Relaxed surfaces of Sc3IrO7 (C2221)

Miller indices refer to the conventional cell with roughly a = 7.2 Å, b = 10.1 Å, c = 7.0 Å. A slab's termination, or an adsorbate's site, needn't be the most stable one. Unless it was free, the lattice is the bulk crystal's, which may come from another functional.

A (011) slab with H added as an adsorbate (1 H, 8 Ir, 56 O and 24 Sc atoms, net moment 1 μB), relaxed in r2SCAN with the first 25 atoms held:
89
Lattice="7.1554 0 0 0 12.1355 0 0 0 25.3378" pbc="T T F"
O 2.302 7.143 6.048
O 3.585 9.858 6.071
O 5.192 7.244 6.3
O 1.152 0.71 6.355
O 5.573 0.965 6.485
O 3.634 4.195 6.634
O 7.092 10.13 6.728
Ir 3.584 8.148 6.912
Ir 7.125 1.842 7.135
Sc 1.865 10.899 7.126
Sc 5.209 11.037 7.131
Sc 3.81 2.186 7.307
Sc 1.982 5.145 7.322
Sc 5.213 5.227 7.382
Sc 6.87 8.221 7.367
O 1.51 3.098 7.602
O 3.485 0.006 7.699
O 5.696 3.18 7.712
O 0.05 6.014 7.809
O 2.148 8.942 7.992
O 3.561 6.477 8.052
O 4.973 9.033 8.051
O 0.017 1.816 9.049
O 1.522 11.251 9.119
O 5.675 11.298 9.079
O 3.691 2.161 9.328
O 2.189 4.924 9.37
O 7.04 8.268 9.399
O 5.146 5.105 9.488
Sc 3.326 0.019 9.908
Sc 1.726 2.953 9.857
Ir 0.001 0.09 9.983
Sc 5.572 3.044 9.989
Sc 0.149 6.014 9.972
Ir 3.562 6.191 10.003
Sc 1.618 9.234 10.069
Sc 5.407 9.38 10.092
O 1.937 7.171 10.482
O 4.777 7.487 10.625
O 0.13 4.014 10.654
O 3.483 10.157 10.683
O 1.596 0.94 10.793
O 7.125 10.534 10.926
O 5.922 1.152 10.984
O 2.424 3.052 11.794
O 3.483 5.846 11.892
O 5.195 3.354 12.063
O 6.964 6.249 12.136
O 3.744 0.253 12.163
O 1.174 8.86 12.174
O 5.542 9.215 12.363
Sc 1.751 6.973 12.71
Sc 2.048 1.202 12.838
Ir 3.553 4.154 12.836
Sc 5.135 7.168 12.791
Ir 0.025 10.199 12.814
Sc 3.808 10.411 12.851
Sc 5.369 1.323 12.95
Sc 6.901 4.281 12.964
O 1.644 11.238 13.31
O 3.376 8.134 13.383
O 0.184 2.092 13.468
O 5.833 11.506 13.461
O 1.869 4.948 13.606
O 3.673 2.437 13.791
O 4.954 5.23 13.765
O 1.209 7.235 14.733
O 0.045 9.92 14.751
O 5.52 7.456 14.96
O 3.771 10.404 15.011
O 2.264 0.996 15.082
O 6.924 4.264 15.13
O 5.234 1.255 15.278
Sc 3.275 8.136 15.386
Sc 1.759 11.08 15.43
Sc 0.309 1.998 15.482
Sc 5.654 11.291 15.52
Sc 1.56 5.265 15.602
Ir 3.588 2.393 15.693
Sc 5.278 5.485 15.729
Ir 7.131 8.318 15.845
O 3.356 6.185 16.072
O 0.187 0.04 16.182
O 1.945 3.249 16.237
O 1.751 9.15 16.394
O 4.627 3.558 16.603
O 5.968 9.337 16.823
O 7.089 6.483 16.887
H 0.05 6.645 17.828

A (011) slab with H added as an adsorbate (1 H, 8 Ir, 56 O and 24 Sc atoms, net moment 1 μB), relaxed in r2SCAN with the first 25 atoms held:
89
Lattice="7.1554 0 0 0 12.1355 0 0 0 25.3378" pbc="T T F"
O 2.302 7.143 6.048
O 3.585 9.858 6.071
O 5.192 7.244 6.3
O 1.152 0.71 6.355
O 5.573 0.965 6.485
O 3.634 4.195 6.634
O 7.092 10.13 6.728
Ir 3.584 8.148 6.912
Ir 7.125 1.842 7.135
Sc 1.865 10.899 7.126
Sc 5.209 11.037 7.131
Sc 3.81 2.186 7.307
Sc 1.982 5.145 7.322
Sc 5.213 5.227 7.382
Sc 6.87 8.221 7.367
O 1.51 3.098 7.602
O 3.485 0.006 7.699
O 5.696 3.18 7.712
O 0.05 6.014 7.809
O 2.148 8.942 7.992
O 3.561 6.477 8.052
O 4.973 9.033 8.051
O 0.017 1.816 9.049
O 1.522 11.251 9.119
O 5.675 11.298 9.079
O 3.689 2.161 9.329
O 2.183 4.928 9.37
O 7.045 8.271 9.398
O 5.144 5.1 9.487
Sc 3.322 0.023 9.911
Sc 1.728 2.956 9.864
Ir -0.001 0.091 9.985
Sc 5.57 3.039 9.993
Sc 0.157 6.009 9.967
Ir 3.567 6.188 9.997
Sc 1.618 9.24 10.076
Sc 5.414 9.385 10.088
O 1.949 7.176 10.477
O 0.127 4.011 10.648
O 4.789 7.487 10.611
O 3.484 10.159 10.685
O 1.591 0.949 10.793
O 7.146 10.535 10.933
O 5.906 1.142 10.981
O 2.43 3.072 11.803
O 3.513 5.85 11.89
O 5.197 3.351 12.072
O 6.987 6.248 12.125
O 3.719 0.25 12.169
O 1.173 8.864 12.186
O 5.535 9.217 12.342
Sc 1.775 6.969 12.681
Sc 5.149 7.159 12.743
Sc 2.035 1.217 12.838
Ir 7.154 10.195 12.827
Sc 3.801 10.403 12.847
Ir 3.565 4.172 12.857
Sc 5.346 1.323 12.95
Sc 6.914 4.269 12.968
O 1.599 11.243 13.322
O 3.406 8.134 13.362
O 0.169 2.067 13.452
O 5.78 11.495 13.463
O 1.888 4.962 13.626
O 3.648 2.45 13.804
O 4.995 5.252 13.772
O 1.303 7.23 14.702
O 7.089 9.894 14.77
O 5.569 7.555 14.917
O 3.704 10.381 15.033
O 2.237 0.992 15.079
O 6.946 4.187 15.109
O 5.213 1.261 15.276
Sc 3.29 8.125 15.356
Sc 1.694 11.108 15.403
Sc 0.296 2.015 15.471
Sc 5.604 11.303 15.521
Ir 3.577 2.407 15.706
Sc 1.542 5.307 15.665
Sc 5.374 5.493 15.766
Ir 0.025 8.202 15.816
O 3.421 6.223 16.061
O 0.149 0.036 16.186
O 1.952 3.242 16.267
O 1.633 9.081 16.42
O 4.641 3.582 16.577
O 7.108 6.427 16.678
O 5.892 9.384 16.892
H 6.048 9.31 17.838

A (011) slab with H added as an adsorbate (1 H, 8 Ir, 56 O and 24 Sc atoms, net moment 1 μB), relaxed in r2SCAN with the first 25 atoms held:
89
Lattice="7.1554 0 0 0 12.1355 0 0 0 25.3378" pbc="T T F"
O 2.302 7.143 6.048
O 3.585 9.858 6.071
O 5.192 7.244 6.3
O 1.152 0.71 6.355
O 5.573 0.965 6.485
O 3.634 4.195 6.634
O 7.092 10.13 6.728
Ir 3.584 8.148 6.912
Ir 7.125 1.842 7.135
Sc 1.865 10.899 7.126
Sc 5.209 11.037 7.131
Sc 3.81 2.186 7.307
Sc 1.982 5.145 7.322
Sc 5.213 5.227 7.382
Sc 6.87 8.221 7.367
O 1.51 3.098 7.602
O 3.485 0.006 7.699
O 5.696 3.18 7.712
O 0.05 6.014 7.809
O 2.148 8.942 7.992
O 3.561 6.477 8.052
O 4.973 9.033 8.051
O 0.017 1.816 9.049
O 1.522 11.251 9.119
O 5.675 11.298 9.079
O 3.69 2.16 9.329
O 2.174 4.933 9.372
O 7.047 8.274 9.398
O 5.137 5.094 9.485
Sc 3.33 0.022 9.904
Sc 1.726 2.957 9.862
Ir 0.002 0.092 9.985
Sc 5.567 3.039 9.994
Sc 0.166 6.011 9.968
Ir 3.564 6.189 9.999
Sc 1.614 9.242 10.067
Sc 5.411 9.382 10.092
O 1.947 7.183 10.484
O 4.792 7.48 10.606
O 0.122 4.011 10.652
O 3.487 10.157 10.688
O 1.603 0.947 10.786
O 7.101 10.539 10.938
O 5.922 1.145 10.99
O 2.413 3.082 11.803
O 3.493 5.85 11.89
O 5.184 3.341 12.068
O 6.991 6.25 12.128
O 3.748 0.249 12.167
O 1.201 8.884 12.184
O 5.554 9.2 12.355
Sc 1.768 6.973 12.703
Sc 5.155 7.149 12.737
Sc 2.049 1.224 12.823
Ir 0.033 10.192 12.831
Sc 3.817 10.396 12.835
Ir 3.557 4.172 12.856
Sc 5.356 1.311 12.962
Sc 6.909 4.26 12.957
O 3.407 8.124 13.35
O 1.641 11.273 13.301
O 0.173 2.064 13.445
O 5.812 11.465 13.483
O 1.878 4.989 13.634
O 3.662 2.451 13.803
O 4.994 5.229 13.757
O 1.284 7.337 14.735
O 0.138 9.891 14.776
O 5.49 7.484 14.901
O 3.713 10.352 15.04
O 2.241 1.019 15.059
O 6.935 4.164 15.103
O 5.217 1.238 15.285
Sc 3.37 8.097 15.331
Sc 1.772 11.181 15.377
Sc 0.301 2.034 15.463
Sc 5.686 11.248 15.537
Ir 3.601 2.412 15.708
Sc 1.496 5.351 15.664
Sc 5.339 5.447 15.765
Ir 7.053 8.213 15.851
O 3.378 6.203 16.061
O 0.181 0.039 16.19
O 1.974 3.268 16.232
O 4.659 3.55 16.626
O 1.702 9.072 16.635
O 7.027 6.401 16.664
O 5.925 9.33 16.779
H 1.726 8.991 17.593

A (011) slab (8 Ir, 56 O and 24 Sc atoms), relaxed in r2SCAN with the first 25 atoms held:
88
Lattice="7.1554 0 0 0 12.1355 0 0 0 25.3378" pbc="T T F"
O 2.302 7.143 6.048
O 3.585 9.858 6.071
O 5.192 7.244 6.3
O 1.152 0.71 6.355
O 5.573 0.965 6.485
O 3.634 4.195 6.634
O 7.092 10.13 6.728
Ir 3.584 8.148 6.912
Ir 7.125 1.842 7.135
Sc 1.865 10.899 7.126
Sc 5.209 11.037 7.131
Sc 3.81 2.186 7.307
Sc 1.982 5.145 7.322
Sc 5.213 5.227 7.382
Sc 6.87 8.221 7.367
O 1.51 3.098 7.602
O 3.485 0.006 7.699
O 5.696 3.18 7.712
O 0.05 6.014 7.809
O 2.148 8.942 7.992
O 3.561 6.477 8.052
O 4.973 9.033 8.051
O 0.017 1.816 9.049
O 1.522 11.251 9.119
O 5.675 11.298 9.079
O 3.69 2.159 9.33
O 2.186 4.924 9.37
O 7.043 8.273 9.397
O 5.144 5.098 9.487
Sc 3.324 0.02 9.911
Sc 1.727 2.954 9.864
Ir 0 0.092 9.986
Sc 5.57 3.041 9.995
Sc 0.153 6.008 9.969
Ir 3.564 6.188 9.998
Sc 1.618 9.238 10.069
Sc 5.412 9.384 10.088
O 1.943 7.174 10.475
O 0.127 4.01 10.65
O 4.786 7.484 10.609
O 3.484 10.159 10.685
O 1.593 0.944 10.797
O 7.135 10.54 10.933
O 5.914 1.144 10.988
O 2.425 3.063 11.804
O 3.499 5.848 11.89
O 5.195 3.349 12.074
O 6.978 6.247 12.123
O 3.729 0.248 12.172
O 1.175 8.865 12.17
O 5.541 9.214 12.338
Sc 1.765 6.972 12.689
Sc 2.04 1.207 12.843
Sc 5.147 7.163 12.752
Ir 0.013 10.19 12.82
Sc 3.805 10.396 12.848
Ir 3.558 4.165 12.852
Sc 5.353 1.317 12.96
Sc 6.905 4.276 12.973
O 3.398 8.144 13.349
O 1.621 11.233 13.325
O 0.174 2.076 13.47
O 5.797 11.486 13.468
O 1.878 4.965 13.619
O 3.653 2.443 13.801
O 4.977 5.247 13.768
O 1.265 7.274 14.693
O 7.14 9.878 14.758
O 5.552 7.531 14.908
O 3.727 10.364 15.043
O 2.246 0.985 15.089
O 6.936 4.24 15.121
O 5.218 1.248 15.281
Sc 3.268 8.132 15.348
Sc 1.715 11.09 15.419
Sc 0.304 2.002 15.482
Sc 5.63 11.274 15.524
Sc 1.537 5.323 15.637
Ir 3.582 2.402 15.701
Sc 5.34 5.512 15.75
Ir 7.14 8.229 15.9
O 3.392 6.217 16.039
O 0.161 0.025 16.176
O 1.952 3.258 16.229
O 1.66 9.08 16.436
O 4.639 3.586 16.564
O 7.1 6.513 16.735
O 6.001 9.293 16.86

A (011) slab with O added as an adsorbate (8 Ir, 57 O and 24 Sc atoms, net moment 1.5 μB), relaxed in RPBE with the first 59 atoms held:
89
Lattice="7.3164 0 0 0 12.3302 0 0 0 25.5335" pbc="T T F"
O 6.028 3.115 6.081
O 0.006 5.848 6.054
O 4.778 8.952 6.224
O 1.636 3.233 6.302
O 2.095 9.147 6.652
O 7.313 0.046 6.767
O 3.617 6.143 6.762
Ir 0.02 4.151 6.941
Ir 3.773 10.134 7.098
Sc 5.572 6.889 7.176
Sc 1.692 7.131 7.184
Sc 5.702 1.206 7.35
Sc 3.285 4.229 7.411
Sc 0.474 10.34 7.35
Sc 1.651 1.139 7.456
O 4.969 11.52 7.627
O 7.196 8.176 7.676
O 2.209 11.434 7.747
O 3.694 2.007 7.871
O 0.001 2.46 8.099
O 5.922 5.012 8.072
O 1.441 5.061 8.088
O 2.172 7.345 9.144
O 3.673 10.031 9.092
O 5.195 7.376 9.195
O 3.658 4.317 9.444
O 0 10.378 9.372
O 1.379 0.885 9.513
O 5.78 0.993 9.508
Sc 1.959 11.243 10.024
Sc 5.357 11.289 9.957
Ir 0.016 2.133 10.071
Sc 3.988 2.133 10.071
Sc 1.959 5.354 10.117
Ir 3.642 8.298 10.071
Sc 6.987 8.298 10.071
Sc 5.357 5.307 10.184
O 5.78 3.274 10.633
O 1.379 3.381 10.628
O 3.658 12.279 10.697
O 0 6.218 10.769
O 5.195 9.221 10.946
O 3.658 6.607 11.04
O 2.279 9.253 11.049
O 0 1.808 11.993
O 5.937 11.492 11.984
O 1.536 11.525 12.087
O 3.658 2.197 12.264
O 0 8.466 12.337
O 5.037 5.034 12.405
O 2.122 5.142 12.4
Sc 1.699 3.108 12.85
Sc 5.618 3.062 12.916
Sc 3.329 0.117 12.963
Ir 7.3 0.117 12.963
Sc 0.329 6.282 12.963
Ir 3.674 6.282 12.963
Sc 5.618 9.503 13.01
Sc 1.699 9.456 13.076
O 7.289 4.127 13.54
O 5.068 7.504 13.547
O 2.135 7.447 13.567
O 3.714 10.34 13.621
O 1.529 1.109 13.82
O 5.853 1.063 13.877
O 0.058 10.796 14.01
O 5.094 3.332 14.915
O 3.637 5.937 14.933
O 2.222 3.418 14.969
O 3.556 0.247 15.224
O 0.069 6.381 15.169
O 5.863 9.247 15.228
O 1.477 9.27 15.366
Sc 6.962 4.171 15.598
Sc 5.318 7.197 15.62
Sc 2.046 7.272 15.696
Sc 4.051 10.333 15.658
Sc 5.348 1.27 15.848
Sc 1.893 1.475 15.838
Ir 0.002 10.431 16.046
Ir 3.676 4.228 16.079
O 7.252 2.259 16.252
O 3.731 8.303 16.319
O 5.689 11.55 16.363
O 1.128 11.826 16.464
O 5.312 5.147 16.696
O 3.679 2.511 16.94
O 2.415 5.24 16.997
O 7.201 9.519 17.577

A (011) slab (8 Ir, 56 O and 24 Sc atoms, net moment 2 μB), relaxed in RPBE with the first 59 atoms held:
88
Lattice="7.3164 0 0 0 12.3302 0 0 0 25.5335" pbc="T T F"
O 6.028 3.115 6.081
O 0.006 5.848 6.054
O 4.778 8.952 6.224
O 1.636 3.233 6.302
O 2.095 9.147 6.652
O 7.313 0.046 6.767
O 3.617 6.143 6.762
Ir 0.02 4.151 6.941
Ir 3.773 10.134 7.098
Sc 5.572 6.889 7.176
Sc 1.692 7.131 7.184
Sc 5.702 1.206 7.35
Sc 3.285 4.229 7.411
Sc 0.474 10.34 7.35
Sc 1.651 1.139 7.456
O 4.969 11.52 7.627
O 7.196 8.176 7.676
O 2.209 11.434 7.747
O 3.694 2.007 7.871
O 0.001 2.46 8.099
O 5.922 5.012 8.072
O 1.441 5.061 8.088
O 2.172 7.345 9.144
O 3.673 10.031 9.092
O 5.195 7.376 9.195
O 3.658 4.317 9.444
O 0 10.378 9.372
O 1.379 0.885 9.513
O 5.78 0.993 9.508
Sc 1.959 11.243 10.024
Sc 5.357 11.289 9.957
Ir 0.016 2.133 10.071
Sc 3.988 2.133 10.071
Sc 1.959 5.354 10.117
Ir 3.642 8.298 10.071
Sc 6.987 8.298 10.071
Sc 5.357 5.307 10.184
O 5.78 3.274 10.633
O 1.379 3.381 10.628
O 3.658 12.279 10.697
O 0 6.218 10.769
O 5.195 9.221 10.946
O 3.658 6.607 11.04
O 2.279 9.253 11.049
O 0 1.808 11.993
O 5.937 11.492 11.984
O 1.536 11.525 12.087
O 3.658 2.197 12.264
O 0 8.466 12.337
O 5.037 5.034 12.405
O 2.122 5.142 12.4
Sc 1.699 3.108 12.85
Sc 5.618 3.062 12.916
Sc 3.329 0.117 12.963
Ir 7.3 0.117 12.963
Sc 0.329 6.282 12.963
Ir 3.674 6.282 12.963
Sc 5.618 9.503 13.01
Sc 1.699 9.456 13.076
O 7.29 4.142 13.545
O 2.131 7.463 13.567
O 5.065 7.513 13.556
O 3.707 10.341 13.619
O 1.54 1.107 13.843
O 5.862 1.072 13.907
O 0.018 10.716 13.931
O 5.096 3.351 14.919
O 3.615 5.956 14.941
O 2.217 3.435 14.98
O 0.071 6.425 15.184
O 3.569 0.233 15.252
O 5.839 9.312 15.286
O 1.519 9.397 15.394
Sc 6.965 4.19 15.602
Sc 5.311 7.227 15.608
Sc 2.021 7.365 15.665
Sc 3.979 10.316 15.66
Sc 5.331 1.331 15.86
Sc 1.91 1.499 15.857
Ir 7.287 10.677 15.873
Ir 3.675 4.257 16.083
O 7.256 2.282 16.265
O 3.723 8.303 16.35
O 5.696 11.571 16.51
O 5.319 5.173 16.694
O 1.148 11.834 16.665
O 3.687 2.518 16.934
O 2.422 5.235 17.029

A (011) slab with CO added as an adsorbate (1 C, 8 Ir, 57 O and 24 Sc atoms, net moment 2 μB), relaxed in RPBE with the first 59 atoms held:
90
Lattice="7.3164 0 0 0 12.3302 0 0 0 25.5335" pbc="T T F"
O 6.028 3.115 6.081
O 0.006 5.848 6.054
O 4.778 8.952 6.224
O 1.636 3.233 6.302
O 2.095 9.147 6.652
O 7.313 0.046 6.767
O 3.617 6.143 6.762
Ir 0.02 4.151 6.941
Ir 3.773 10.134 7.098
Sc 5.572 6.889 7.176
Sc 1.692 7.131 7.184
Sc 5.702 1.206 7.35
Sc 3.285 4.229 7.411
Sc 0.474 10.34 7.35
Sc 1.651 1.139 7.456
O 4.969 11.52 7.627
O 7.196 8.176 7.676
O 2.209 11.434 7.747
O 3.694 2.007 7.871
O 0.001 2.46 8.099
O 5.922 5.012 8.072
O 1.441 5.061 8.088
O 2.172 7.345 9.144
O 3.673 10.031 9.092
O 5.195 7.376 9.195
O 3.658 4.317 9.444
O 0 10.378 9.372
O 1.379 0.885 9.513
O 5.78 0.993 9.508
Sc 1.959 11.243 10.024
Sc 5.357 11.289 9.957
Ir 0.016 2.133 10.071
Sc 3.988 2.133 10.071
Sc 1.959 5.354 10.117
Ir 3.642 8.298 10.071
Sc 6.987 8.298 10.071
Sc 5.357 5.307 10.184
O 5.78 3.274 10.633
O 1.379 3.381 10.628
O 3.658 12.279 10.697
O 0 6.218 10.769
O 5.195 9.221 10.946
O 3.658 6.607 11.04
O 2.279 9.253 11.049
O 0 1.808 11.993
O 5.937 11.492 11.984
O 1.536 11.525 12.087
O 3.658 2.197 12.264
O 0 8.466 12.337
O 5.037 5.034 12.405
O 2.122 5.142 12.4
Sc 1.699 3.108 12.85
Sc 5.618 3.062 12.916
Sc 3.329 0.117 12.963
Ir 7.3 0.117 12.963
Sc 0.329 6.282 12.963
Ir 3.674 6.282 12.963
Sc 5.618 9.503 13.01
Sc 1.699 9.456 13.076
O 7.286 4.137 13.538
O 5.063 7.507 13.538
O 2.138 7.441 13.554
O 3.709 10.319 13.627
O 1.525 1.105 13.81
O 5.866 1.072 13.878
O 0.021 10.777 14.009
O 5.082 3.336 14.91
O 3.642 5.928 14.913
O 2.232 3.42 14.95
O 3.573 0.253 15.178
O 0.056 6.387 15.165
O 5.858 9.227 15.3
O 1.41 9.21 15.374
Sc 6.938 4.174 15.604
Sc 5.301 7.193 15.616
Sc 2.049 7.234 15.692
Sc 4.079 10.355 15.666
Sc 5.347 1.258 15.847
Sc 1.864 1.418 15.849
Ir 3.659 4.217 16.067
Ir 0.019 10.445 16.056
O 7.238 2.276 16.25
O 3.7 8.297 16.327
O 5.654 11.569 16.383
O 1.195 11.903 16.465
O 5.295 5.157 16.692
O 3.677 2.522 16.949
O 2.393 5.257 16.967
C 0.026 9.86 17.807
O 0.034 9.461 18.896

A (011) slab with CO added as an adsorbate (1 C, 8 Ir, 57 O and 24 Sc atoms), relaxed in RPBE with the first 59 atoms held:
90
Lattice="7.3164 0 0 0 12.3302 0 0 0 25.5335" pbc="T T F"
O 6.028 3.115 6.081
O 0.006 5.848 6.054
O 4.778 8.952 6.224
O 1.636 3.233 6.302
O 2.095 9.147 6.652
O 7.313 0.046 6.767
O 3.617 6.143 6.762
Ir 0.02 4.151 6.941
Ir 3.773 10.134 7.098
Sc 5.572 6.889 7.176
Sc 1.692 7.131 7.184
Sc 5.702 1.206 7.35
Sc 3.285 4.229 7.411
Sc 0.474 10.34 7.35
Sc 1.651 1.139 7.456
O 4.969 11.52 7.627
O 7.196 8.176 7.676
O 2.209 11.434 7.747
O 3.694 2.007 7.871
O 0.001 2.46 8.099
O 5.922 5.012 8.072
O 1.441 5.061 8.088
O 2.172 7.345 9.144
O 3.673 10.031 9.092
O 5.195 7.376 9.195
O 3.658 4.317 9.444
O 0 10.378 9.372
O 1.379 0.885 9.513
O 5.78 0.993 9.508
Sc 1.959 11.243 10.024
Sc 5.357 11.289 9.957
Ir 0.016 2.133 10.071
Sc 3.988 2.133 10.071
Sc 1.959 5.354 10.117
Ir 3.642 8.298 10.071
Sc 6.987 8.298 10.071
Sc 5.357 5.307 10.184
O 5.78 3.274 10.633
O 1.379 3.381 10.628
O 3.658 12.279 10.697
O 0 6.218 10.769
O 5.195 9.221 10.946
O 3.658 6.607 11.04
O 2.279 9.253 11.049
O 0 1.808 11.993
O 5.937 11.492 11.984
O 1.536 11.525 12.087
O 3.658 2.197 12.264
O 0 8.466 12.337
O 5.037 5.034 12.405
O 2.122 5.142 12.4
Sc 1.699 3.108 12.85
Sc 5.618 3.062 12.916
Sc 3.329 0.117 12.963
Ir 7.3 0.117 12.963
Sc 0.329 6.282 12.963
Ir 3.674 6.282 12.963
Sc 5.618 9.503 13.01
Sc 1.699 9.456 13.076
O 7.291 4.132 13.554
O 2.128 7.446 13.585
O 5.062 7.534 13.556
O 3.699 10.384 13.664
O 1.543 1.103 13.856
O 5.837 1.08 13.885
O 0.012 10.709 13.941
O 5.095 3.362 14.939
O 3.669 5.951 14.935
O 2.243 3.445 14.975
O 0.048 6.397 15.178
O 3.542 0.263 15.349
O 5.884 9.325 15.332
O 1.333 9.245 15.424
Sc 6.948 4.203 15.607
Sc 5.324 7.278 15.593
Sc 2.06 7.21 15.702
Sc 4.147 10.435 15.727
Sc 5.349 1.305 15.841
Sc 1.913 1.556 15.861
Ir 0.131 10.627 15.936
Ir 3.684 4.276 16.098
O 7.275 2.294 16.272
O 3.672 8.342 16.283
O 5.778 11.637 16.363
O 5.307 5.18 16.736
O 1.117 11.817 16.821
O 3.663 2.576 16.983
O 2.396 5.316 16.981
C 3.522 10.597 18.283
O 3.369 10.533 19.408

A (011) slab with H2O added as an adsorbate (2 H, 8 Ir, 57 O and 24 Sc atoms), relaxed in r2SCAN with the first 25 atoms held:
91
Lattice="7.1554 0 0 0 12.1355 0 0 0 25.3378" pbc="T T F"
O 2.302 7.143 6.048
O 3.585 9.858 6.071
O 5.192 7.244 6.3
O 1.152 0.71 6.355
O 5.573 0.965 6.485
O 3.634 4.195 6.634
O 7.092 10.13 6.728
Ir 3.584 8.148 6.912
Ir 7.125 1.842 7.135
Sc 1.865 10.899 7.126
Sc 5.209 11.037 7.131
Sc 3.81 2.186 7.307
Sc 1.982 5.145 7.322
Sc 5.213 5.227 7.382
Sc 6.87 8.221 7.367
O 1.51 3.098 7.602
O 3.485 0.006 7.699
O 5.696 3.18 7.712
O 0.05 6.014 7.809
O 2.148 8.942 7.992
O 3.561 6.477 8.052
O 4.973 9.033 8.051
O 0.017 1.816 9.049
O 1.522 11.251 9.119
O 5.675 11.298 9.079
O 3.687 2.162 9.327
O 2.181 4.93 9.372
O 7.045 8.279 9.399
O 5.142 5.1 9.484
Sc 3.324 0.019 9.913
Sc 1.727 2.955 9.859
Ir -0.001 0.092 9.989
Sc 5.568 3.043 9.986
Sc 0.159 6.011 9.965
Ir 3.566 6.192 9.995
Sc 1.617 9.245 10.081
Sc 5.414 9.388 10.091
O 1.947 7.182 10.475
O 0.126 4.01 10.648
O 4.79 7.487 10.605
O 3.485 10.158 10.683
O 1.59 0.945 10.796
O 5.903 1.146 10.974
O 7.139 10.546 10.956
O 2.426 3.067 11.796
O 3.506 5.85 11.884
O 5.193 3.351 12.064
O 6.982 6.247 12.113
O 3.72 0.248 12.168
O 1.17 8.872 12.194
O 5.54 9.213 12.345
Sc 1.769 6.976 12.68
Sc 5.154 7.161 12.745
Sc 2.039 1.204 12.839
Ir 3.557 4.168 12.843
Sc 5.35 1.326 12.937
Ir 7.154 10.195 12.851
Sc 3.816 10.393 12.857
Sc 6.911 4.273 12.951
O 3.407 8.132 13.339
O 0.182 2.079 13.444
O 1.599 11.242 13.356
O 5.781 11.502 13.457
O 1.877 4.966 13.606
O 3.643 2.45 13.793
O 4.983 5.245 13.76
O 1.274 7.284 14.679
O 7.084 9.885 14.811
O 5.567 7.521 14.912
O 3.723 10.348 15.018
O 2.261 0.989 15.092
O 6.937 4.214 15.105
O 5.245 1.306 15.251
Sc 3.273 8.131 15.331
Sc 1.71 11.092 15.438
Sc 0.308 2.03 15.456
Sc 5.58 11.386 15.544
Sc 1.545 5.317 15.626
Ir 3.583 2.418 15.693
Sc 5.349 5.502 15.739
Ir 0 8.199 15.904
O 3.399 6.212 16.029
O 0.166 0.053 16.192
O 1.951 3.264 16.232
O 1.668 9.072 16.437
O 4.634 3.59 16.581
O 7.136 6.456 16.708
O 6.032 9.103 17.013
O 4.786 11.366 17.683
H 5.117 10.468 17.892
H 5.299 11.968 18.233

A (011) slab with H2O added as an adsorbate (2 H, 8 Ir, 57 O and 24 Sc atoms, net moment 2 μB), relaxed in r2SCAN with the first 25 atoms held:
91
Lattice="7.1554 0 0 0 12.1355 0 0 0 25.3378" pbc="T T F"
O 2.302 7.143 6.048
O 3.585 9.858 6.071
O 5.192 7.244 6.3
O 1.152 0.71 6.355
O 5.573 0.965 6.485
O 3.634 4.195 6.634
O 7.092 10.13 6.728
Ir 3.584 8.148 6.912
Ir 7.125 1.842 7.135
Sc 1.865 10.899 7.126
Sc 5.209 11.037 7.131
Sc 3.81 2.186 7.307
Sc 1.982 5.145 7.322
Sc 5.213 5.227 7.382
Sc 6.87 8.221 7.367
O 1.51 3.098 7.602
O 3.485 0.006 7.699
O 5.696 3.18 7.712
O 0.05 6.014 7.809
O 2.148 8.942 7.992
O 3.561 6.477 8.052
O 4.973 9.033 8.051
O 0.017 1.816 9.049
O 1.522 11.251 9.119
O 5.675 11.298 9.079
O 3.678 2.165 9.327
O 2.181 4.928 9.369
O 7.043 8.278 9.403
O 5.144 5.095 9.475
Sc 1.718 2.954 9.832
Sc 3.319 0.013 9.922
Ir 7.151 0.093 9.989
Sc 5.564 3.041 9.978
Sc 0.149 6.007 9.969
Ir 3.562 6.189 9.987
Sc 1.611 9.245 10.117
Sc 5.429 9.385 10.099
O 1.934 7.177 10.488
O 0.124 3.997 10.63
O 4.783 7.472 10.608
O 3.494 10.157 10.661
O 1.572 0.957 10.799
O 5.884 1.126 10.977
O 0.02 10.556 10.981
O 2.405 3.12 11.792
O 3.475 5.827 11.884
O 5.17 3.366 12.036
O 6.969 6.213 12.127
O 3.677 0.258 12.169
O 1.178 8.897 12.236
O 5.561 9.207 12.34
Sc 1.746 6.988 12.676
Ir 3.548 4.172 12.836
Sc 5.156 7.15 12.759
Sc 3.826 10.371 12.845
Sc 1.998 1.192 12.858
Ir 7.135 10.23 12.924
Sc 5.327 1.298 12.957
Sc 6.921 4.241 12.975
O 3.415 8.054 13.314
O 0.141 2.084 13.424
O 1.505 11.302 13.42
O 5.707 11.508 13.516
O 1.894 4.932 13.635
O 3.648 2.494 13.799
O 4.936 5.177 13.782
O 1.29 7.236 14.688
O 6.882 9.85 14.786
O 5.574 7.475 14.881
O 3.67 10.225 14.857
O 2.217 1.095 15.052
O 6.937 4.203 15.092
O 5.22 1.363 15.273
Sc 3.255 8.133 15.306
Sc 0.252 1.998 15.464
Ir 3.573 2.492 15.706
Sc 1.527 5.345 15.689
Sc 1.937 11.255 15.675
Sc 5.442 11.355 15.693
Sc 5.369 5.516 15.792
Ir 7.152 8.222 15.807
O 3.408 6.225 16.062
O 0.135 0.028 16.173
O 1.948 3.27 16.3
O 1.589 9.088 16.4
O 4.634 3.613 16.638
O 7.105 6.425 16.685
O 5.834 9.315 16.889
O 3.644 11.607 16.937
H 3.613 0.121 17.644
H 5.86 9.128 17.832
